Relaxed surfaces of Re3H (Immm)

Miller indices refer to the conventional cell with roughly a = 2.8 Å, b = 4.0 Å, c = 8.4 Å. A slab's termination, or an adsorbate's site, needn't be the most stable one. Unless it was free, the lattice is the bulk crystal's, which may come from another functional.

A (013) slab (14 H and 42 Re atoms), relaxed in r2SCAN+rVV10:
56
Lattice="5.5571 0 0 1.3893 7.2345 0 0 0 30.406" pbc="T T F"
H 4.172 0.878 7.413
H 1.381 0.853 7.461
H 5.556 4.839 7.45
Re 2.782 1.668 8.464
Re 5.548 1.652 8.454
Re 1.43 4.061 8.502
Re 4.122 4.06 8.502
Re 2.78 6.447 8.49
Re 5.554 6.468 8.465
Re 2.785 0.046 10.576
Re 5.547 0.055 10.571
Re 1.413 2.433 10.592
Re 4.14 2.426 10.583
Re 2.775 4.871 10.585
Re 5.561 4.896 10.567
H 1.379 4.048 11.851
H 4.173 4.037 11.875
Re 1.398 0.891 12.887
Re 4.156 0.883 12.876
Re 2.766 3.201 13
Re 5.569 3.237 13.045
Re 1.333 5.671 12.957
Re 4.226 5.684 12.962
H 2.782 0.076 14.024
H 5.548 0.069 14.015
Re 2.719 1.664 15.199
Re 5.617 1.668 15.207
Re 1.382 4.099 15.165
Re 4.179 4.121 15.168
Re 5.546 6.446 15.238
Re 2.786 6.468 15.241
H 2.788 3.263 16.391
H 5.554 3.256 16.382
Re 2.766 0.095 17.361
Re 5.57 0.131 17.406
Re 2.835 4.896 17.449
Re 5.499 4.882 17.444
Re 1.381 2.442 17.519
Re 4.18 2.45 17.53
H 5.552 6.529 18.531
H 2.789 6.519 18.555
Re 1.365 0.9 19.814
Re 4.195 0.906 19.823
Re 2.789 3.278 19.835
Re 5.551 3.287 19.83
Re 1.392 5.696 19.821
Re 4.164 5.67 19.839
Re 5.553 1.664 21.942
Re 1.388 4.119 21.916
Re 4.171 4.099 21.941
Re 2.738 6.506 21.904
Re 5.603 6.507 21.904
Re 2.788 1.681 21.952
H 1.397 2.479 22.945
H 4.163 2.455 22.993
H 4.169 5.728 22.956

A (013) slab (7 H and 21 Re atoms), relaxed in r2SCAN+rVV10 with the first 12 atoms held:
28
Lattice="2.7786 0 0 1.3893 7.2345 0 0 0 29.3112" pbc="T T F"
H 1.389 4.06 11.799
Re 1.389 0.879 12.894
Re 1.389 5.674 12.934
Re 2.779 3.234 12.973
H 2.779 0.053 14.068
Re 2.779 1.666 15.203
Re 1.389 4.106 15.163
Re 2.779 6.461 15.243
H 2.779 3.28 16.338
Re 2.779 0.098 17.433
Re 1.389 2.454 17.512
Re 2.779 4.893 17.472
H 1.389 0.875 7.412
H 2.777 4.833 7.409
Re 2.778 1.65 8.458
Re 1.387 4.04 8.469
Re 2.777 6.476 8.451
Re 2.777 4.884 10.55
Re 2.778 0.041 10.565
Re 1.389 2.42 10.588
H 2.779 6.523 18.586
Re 1.389 0.899 19.846
Re 1.389 5.679 19.838
Re 2.778 3.276 19.851
Re 1.388 4.126 21.934
Re 2.777 6.494 21.908
Re 2.778 1.664 21.981
H 1.388 2.471 22.99

A (110) slab (14 H and 42 Re atoms), relaxed in r2SCAN+rVV10:
56
Lattice="4.8105 0 0 -0.03 8.3492 0 0 0 30.4218" pbc="T T F"
H 4.797 0.049 7.424
H 1.506 5.708 7.424
H 2.437 4.047 7.478
Re 3.198 0.012 8.502
Re 0.799 1.422 8.508
Re 3.216 2.744 8.513
Re 0.749 4.18 8.461
Re 3.2 5.584 8.458
Re 0.762 7.011 8.5
Re 1.583 0.039 10.606
Re 4.012 1.361 10.613
Re 1.576 2.828 10.589
Re 3.993 4.199 10.567
Re 1.607 5.55 10.568
Re 3.965 6.968 10.579
H 3.201 2.793 11.83
H 0.779 6.945 11.818
Re 4.803 0.008 12.975
Re 2.329 1.395 12.967
Re 0.031 2.841 12.967
Re 2.385 4.193 12.975
Re 4.717 5.556 12.962
Re 2.422 7.022 12.961
H 3.986 1.417 14.036
H 1.566 5.606 14.031
Re 3.14 0.001 15.213
Re 0.822 1.447 15.213
Re 3.18 2.813 15.211
Re 0.727 4.178 15.209
Re 3.22 5.624 15.209
Re 0.76 6.987 15.211
H 4.794 0.019 16.391
H 2.373 4.208 16.386
Re 3.975 1.432 17.447
Re 1.557 5.618 17.447
Re 1.642 0.069 17.46
Re 1.518 2.785 17.455
Re 4.031 4.23 17.455
Re 3.907 6.953 17.461
H 3.159 2.832 18.591
H 0.741 7.029 18.603
Re 4.783 2.797 19.833
Re 2.348 4.264 19.808
Re 4.777 5.586 19.816
Re 2.364 7.006 19.842
Re 4.753 0.075 19.853
Re 2.367 1.426 19.854
Re 3.144 2.881 21.909
Re 0.75 4.203 21.914
Re 3.161 5.613 21.92
Re 0.757 6.963 21.922
Re 3.16 0.041 21.963
Re 0.8 1.445 21.961
H 3.923 1.578 22.944
H 1.563 5.576 22.998
H 0.014 8.267 22.998
